Relaxed structures from a DFT study of Ti(NH2)Br3 adsorbed on N/Ti-terminated TiN(100)

They can include metastable forms and reference structures, such as a clean host or a free molecule. Learned potentials proposed many of the starting structures, and made any amorphous part.

A slab (Br3H2N49Ti49), relaxed in rev-vdW-DF2 with the first 48 atoms held:
103
Lattice="10.7848 0 0 -4.148 9.9552 0 0 0 22.5" pbc="T T F"
N 0.01 0 6
Ti 2.084 0.415 6
N 4.158 0.83 6
Ti 6.232 1.244 6
N 8.306 1.659 6
Ti -0.405 2.074 6
N 1.669 2.489 6
Ti 3.743 2.904 6
N 5.817 3.318 6
Ti 7.891 3.733 6
N -0.82 4.148 6
Ti 1.254 4.563 6
N 3.328 4.978 6
Ti 5.402 5.392 6
N 7.476 5.807 6
Ti -1.234 6.222 6
N 0.84 6.637 6
Ti 2.914 7.052 6
N 4.988 7.466 6
Ti 7.062 7.881 6
N -1.649 8.296 6
Ti 0.425 8.711 6
N 2.499 9.126 6
Ti 4.573 9.54 6
Ti 0.01 0 8.115
N 2.084 0.415 8.115
Ti 4.158 0.83 8.115
N 6.232 1.244 8.115
Ti 8.306 1.659 8.115
N -0.405 2.074 8.115
Ti 1.669 2.489 8.115
N 3.743 2.904 8.115
Ti 5.817 3.318 8.115
N 7.891 3.733 8.115
Ti -0.82 4.148 8.115
N 1.254 4.563 8.115
Ti 3.328 4.978 8.115
N 5.402 5.392 8.115
Ti 7.476 5.807 8.115
N -1.234 6.222 8.115
Ti 0.84 6.637 8.115
N 2.914 7.052 8.115
Ti 4.988 7.466 8.115
N 7.062 7.881 8.115
Ti -1.649 8.296 8.115
N 0.425 8.711 8.115
Ti 2.499 9.126 8.115
N 4.573 9.54 8.115
N 0.01 0.003 10.238
Ti 2.077 0.42 10.209
N 4.16 0.83 10.24
Ti 6.249 1.271 10.226
Ti -0.439 2.104 10.227
N 1.667 2.489 10.238
Ti 3.767 2.911 10.22
Ti 1.226 4.554 10.221
N 3.328 4.977 10.241
Ti 5.436 5.37 10.226
Ti -1.25 6.188 10.228
N 0.837 6.636 10.239
Ti 2.921 7.046 10.208
N 4.988 7.465 10.238
Ti 7.064 7.858 10.219
N -1.648 8.293 10.24
Ti 0.424 8.712 10.213
N 2.498 9.127 10.239
Ti 4.57 9.563 10.219
N 8.303 1.669 10.261
N 5.827 3.32 10.262
N -0.828 4.147 10.255
N 7.479 5.797 10.261
Ti 7.891 3.733 10.407
Ti 4.153 0.811 12.23
Ti 1.683 2.476 12.22
Ti 3.317 4.991 12.226
Ti 0.847 6.654 12.224
Ti 4.969 7.473 12.223
Ti -1.635 8.311 12.229
Ti 2.484 9.112 12.228
Ti -4.121 9.948 12.223
N 6.216 1.216 12.341
N -0.38 2.061 12.34
N 3.709 2.895 12.331
N 5.379 5.409 12.338
N -1.214 6.248 12.344
N 7.055 7.915 12.331
N 4.576 9.507 12.331
N 2.085 0.414 12.376
Ti 8.32 1.579 12.356
Ti 5.739 3.301 12.363
Ti -0.759 4.162 12.403
N 1.28 4.569 12.357
Ti 7.461 5.888 12.356
N 2.911 7.052 12.375
N 0.425 8.709 12.38
N 7.88 3.731 12.484
Ti 7.924 3.74 14.431
N -0.843 4.145 14.567
Br 8.478 1.343 15.045
Br 5.476 3.25 15.037
H -0.266 3.413 14.992
H -0.594 5.041 14.993
Br 7.512 6.166 15.046

A slab (Br3H2N49Ti49), relaxed in rev-vdW-DF2 with the first 48 atoms held:
103
Lattice="10.7848 0 0 -4.148 9.9552 0 0 0 22.5" pbc="T T F"
N 0.01 0 6
Ti 2.084 0.415 6
N 4.158 0.83 6
Ti 6.232 1.244 6
N 8.306 1.659 6
Ti -0.405 2.074 6
N 1.669 2.489 6
Ti 3.743 2.904 6
N 5.817 3.318 6
Ti 7.891 3.733 6
N -0.82 4.148 6
Ti 1.254 4.563 6
N 3.328 4.978 6
Ti 5.402 5.392 6
N 7.476 5.807 6
Ti -1.234 6.222 6
N 0.84 6.637 6
Ti 2.914 7.052 6
N 4.988 7.466 6
Ti 7.062 7.881 6
N -1.649 8.296 6
Ti 0.425 8.711 6
N 2.499 9.126 6
Ti 4.573 9.54 6
Ti 0.01 0 8.115
N 2.084 0.415 8.115
Ti 4.158 0.83 8.115
N 6.232 1.244 8.115
Ti 8.306 1.659 8.115
N -0.405 2.074 8.115
Ti 1.669 2.489 8.115
N 3.743 2.904 8.115
Ti 5.817 3.318 8.115
N 7.891 3.733 8.115
Ti -0.82 4.148 8.115
N 1.254 4.563 8.115
Ti 3.328 4.978 8.115
N 5.402 5.392 8.115
Ti 7.476 5.807 8.115
N -1.234 6.222 8.115
Ti 0.84 6.637 8.115
N 2.914 7.052 8.115
Ti 4.988 7.466 8.115
N 7.062 7.881 8.115
Ti -1.649 8.296 8.115
N 0.425 8.711 8.115
Ti 2.499 9.126 8.115
N 4.573 9.54 8.115
Ti 2.087 0.421 10.215
Ti 6.213 1.24 10.228
N 8.304 1.658 10.248
Ti -0.395 2.091 10.227
N 1.67 2.488 10.196
Ti 3.738 2.899 10.215
Ti 7.922 3.74 10.234
Ti 1.243 4.547 10.227
Ti 5.398 5.394 10.235
Ti -1.229 6.191 10.234
N 0.84 6.639 10.248
Ti 2.919 7.046 10.228
Ti 7.059 7.885 10.235
Ti 0.421 8.73 10.228
N 2.497 9.127 10.249
Ti 4.58 9.538 10.228
N 0.01 0.001 10.263
N 4.155 0.831 10.263
N 5.824 3.321 10.25
N -0.815 4.145 10.264
N 3.327 4.977 10.263
N 7.479 5.806 10.253
N 4.989 7.466 10.252
N -1.649 8.289 10.25
Ti 8.305 1.657 12.241
Ti 1.698 2.47 12.226
Ti 5.806 3.315 12.245
Ti 7.489 5.799 12.249
Ti 0.842 6.638 12.241
Ti -1.651 8.308 12.245
Ti 2.49 9.131 12.244
Ti 0.01 0.011 12.329
N 2.08 0.398 12.307
Ti 4.143 0.84 12.345
N -0.417 2.068 12.304
N 3.757 2.914 12.307
N 1.255 4.576 12.304
Ti 3.318 4.973 12.329
Ti 4.988 7.466 12.252
N 6.235 1.248 12.379
N 7.894 3.727 12.387
Ti -0.775 4.118 12.427
N 5.41 5.391 12.385
N -1.228 6.222 12.387
N 2.912 7.061 12.369
N 7.066 7.875 12.385
N 0.423 8.707 12.379
N 4.563 9.539 12.369
N -0.42 3.882 14.621
Ti 1.323 2.72 14.802
Br 3.533 1.246 15.098
H -1.233 3.437 15.061
H -0.321 4.804 15.062
Br -0.051 0.589 15.154
Br 2.763 4.807 15.154
